Relaxed structures from a DFT study of the aqueous half-reaction [IrCl(H2O)5]³⁺ + e⁻ ⇌ [IrCl(H2O)5]²⁺

They can include metastable forms and fragments. Learned potentials proposed many of the starting structures.

A dissolved species (1 Cl, 10 H, 1 Ir and 5 O atoms, charge +3, doublet), relaxed in B3LYP-D4 in a continuum of water:
17
pbc="F F F"
Ir -0.136 -0.422 -0.157
Cl -0.655 -2.509 -0.799
O 1.437 -1.081 0.908
O -1.673 0.357 -1.193
O 1.095 -0.258 -1.79
O 0.326 1.481 0.432
O -1.385 -0.626 1.46
H 2.323 -0.809 0.591
H 1.398 -0.95 1.877
H -2.423 0.714 -0.674
H -1.443 1.007 -1.889
H 1.83 0.375 -1.665
H 0.642 0.007 -2.616
H 0.236 1.672 1.387
H 1.172 1.861 0.12
H -1.764 0.224 1.763
H -0.979 -1.043 2.246

A dissolved species (1 Cl, 10 H, 1 Ir and 5 O atoms, charge +3, doublet), relaxed in B3LYP-D4 in a continuum of water:
17
pbc="F F F"
Ir -0.086 0.293 0.354
Cl -0.438 1.541 2.189
O -2.055 -0.288 0.403
O 1.879 0.897 0.343
O 0.235 -0.827 -1.328
O 0.39 -1.313 1.465
O -0.512 1.839 -0.862
H -2.677 0.323 -0.04
H -2.213 -1.172 0.014
H 2.329 0.753 -0.514
H 2.445 0.476 1.02
H -0.423 -1.518 -1.544
H 1.129 -1.205 -1.443
H -0.232 -2.07 1.441
H 1.3 -1.655 1.344
H -1.298 1.746 -1.437
H 0.229 2.18 -1.404

A dissolved species (1 Cl, 10 H, 1 Ir and 5 O atoms, charge +3, doublet), relaxed in B3LYP-D4 in a continuum of water:
17
pbc="F F F"
Ir 0.083 -0.466 -0.021
Cl 0.462 -2.676 0.044
O -1.87 -0.837 -0.535
O 0.526 -0.38 -1.983
O -0.388 -0.437 1.935
O 2.048 -0.149 0.492
O -0.26 1.548 -0.09
H 2.663 -0.062 -0.263
H -2.218 -0.211 -1.201
H 0.358 2.124 0.402
H 1.339 0.103 -2.234
H -1.295 -0.145 2.161
H -1.174 1.85 0.083
H 2.185 0.644 1.048
H -0.195 -0.098 -2.582
H 0.239 0.02 2.532
H -2.502 -0.827 0.211

A dissolved species (1 Cl, 10 H, 1 Ir and 5 O atoms, charge +3, doublet), relaxed in B3LYP-D4 in a continuum of water:
17
pbc="F F F"
Ir -0.009 -0.164 0.441
Cl 0.059 -1.072 2.493
O 1.665 0.936 0.892
O -1.676 -1.285 0.026
O 1.194 -1.6 -0.295
O -1.209 1.324 1.059
O -0.105 0.657 -1.431
H -2.106 1.352 0.668
H -1.492 -2.187 -0.305
H 1.504 1.734 1.434
H -0.499 0.102 -2.134
H 0.82 -2.158 -1.007
H 2.16 1.235 0.103
H 2.095 -1.322 -0.561
H -0.83 2.227 1.036
H 0.697 1.086 -1.788
H -2.268 -0.864 -0.63

A dissolved species (1 Cl, 10 H, 1 Ir and 5 O atoms, charge +3, doublet), relaxed in B3LYP-D4 in a continuum of water:
17
pbc="F F F"
Ir 0.312 0.133 0.33
Cl 1.719 0.596 2.017
O -0.536 -1.369 1.368
O 1.711 -1.141 -0.466
O 1.09 1.599 -0.808
O -0.966 -0.273 -1.214
O -1.056 1.416 1.162
H -1.483 -1.269 1.594
H 1.615 -1.271 -1.431
H 1.573 1.317 -1.612
H -1.913 -0.074 -1.074
H -1.982 1.124 1.043
H -0.894 -1.154 -1.631
H 1.731 -2.035 -0.069
H 0.491 2.336 -1.049
H -0.398 -2.27 1.012
H -1.013 2.335 0.831

A dissolved species (1 Cl, 10 H, 1 Ir and 5 O atoms, charge +3, doublet), relaxed in B3LYP-D4 in a continuum of water:
17
pbc="F F F"
Ir 0.363 0.137 0.27
Cl 2.093 0.755 1.559
O 0.298 -1.681 1.127
O 0.343 1.909 -0.684
O -0.93 0.835 1.706
O -1.234 -0.4 -0.893
O 1.689 -0.615 -1.106
H 0.56 -2.437 0.563
H -0.524 -1.916 1.604
H 0.577 1.884 -1.635
H -0.461 2.459 -0.581
H -1.647 0.204 1.915
H -1.369 1.68 1.48
H -1.116 -1.15 -1.509
H -2.09 -0.51 -0.434
H 1.273 -1.213 -1.76
H 2.174 0.059 -1.622

A dissolved species (1 Cl, 10 H, 1 Ir and 5 O atoms, charge +3, doublet), relaxed in B3LYP-D4 in a continuum of water:
17
pbc="F F F"
Ir 0.233 0.146 -0.361
Cl 1.431 0.894 -2.106
O -1.443 0.128 -1.545
O -0.158 2.019 0.258
O -0.882 -0.506 1.227
O 0.585 -1.77 -0.854
O 1.934 0.075 0.785
H -2.053 0.876 -1.39
H -1.975 -0.688 -1.447
H 0.303 2.296 1.077
H -1.101 2.272 0.336
H -0.429 -1.056 1.897
H -1.74 -0.926 1.014
H 1.171 -2.267 -0.247
H -0.196 -2.325 -1.058
H 1.761 0.013 1.746
H 2.559 0.819 0.668

A dissolved species with 12 outer waters (1 Cl, 34 H, 1 Ir and 17 O atoms, charge +3, doublet), relaxed in B3LYP-D4 in a continuum of water:
53
pbc="F F F"
Ir -0.486 0.112 1.59
Cl -1.078 0.564 3.743
O -2.479 0.103 1.057
O 1.49 0.137 2.171
O 0.029 -0.321 -0.322
O -0.575 -1.868 1.927
O -0.415 2.058 1.128
H -2.645 0.762 0.327
H -2.757 -0.816 0.765
H 2.137 0.578 1.504
H 1.827 -0.786 2.261
H -0.622 -0.87 -0.864
H 0.979 -0.717 -0.466
H -1.328 -2.313 1.412
H 0.318 -2.332 1.809
H -1.204 2.304 0.532
H 0.415 2.42 0.656
O 3.169 1.097 0.493
H 2.728 1.887 0.104
H 4.022 1.395 0.898
O -2.648 -2.457 0.518
H -3.374 -3.117 0.672
H -2.39 -2.481 -0.428
O -1.523 -1.77 -1.872
H -2.071 -1.241 -2.475
H -0.994 -2.349 -2.445
O 1.455 3.019 -0.364
H 0.977 2.801 -1.202
H 1.557 3.984 -0.338
O -2.374 2.219 -0.536
H -1.835 2.198 -1.355
H -3.016 2.974 -0.605
O 2.998 -1.916 -3.185
H 2.758 -1.238 -3.838
H 2.538 -2.716 -3.485
O -4.626 -4.215 1.044
H -4.383 -5.142 0.891
H -5.427 -4.081 0.512
O -4.145 4.255 -0.6
H -3.724 5.122 -0.486
H -4.651 4.336 -1.424
O 1.892 -2.54 1.698
H 2.359 -3.337 1.99
H 2.206 -2.315 0.789
O 2.367 -1.245 -0.633
H 2.885 -0.447 -0.376
H 2.603 -1.475 -1.568
O 5.522 1.89 1.609
H 5.5 1.883 2.58
H 6.263 1.307 1.378
O -0.175 1.905 -2.228
H -0.021 1.75 -3.173
H -0.027 1.046 -1.79
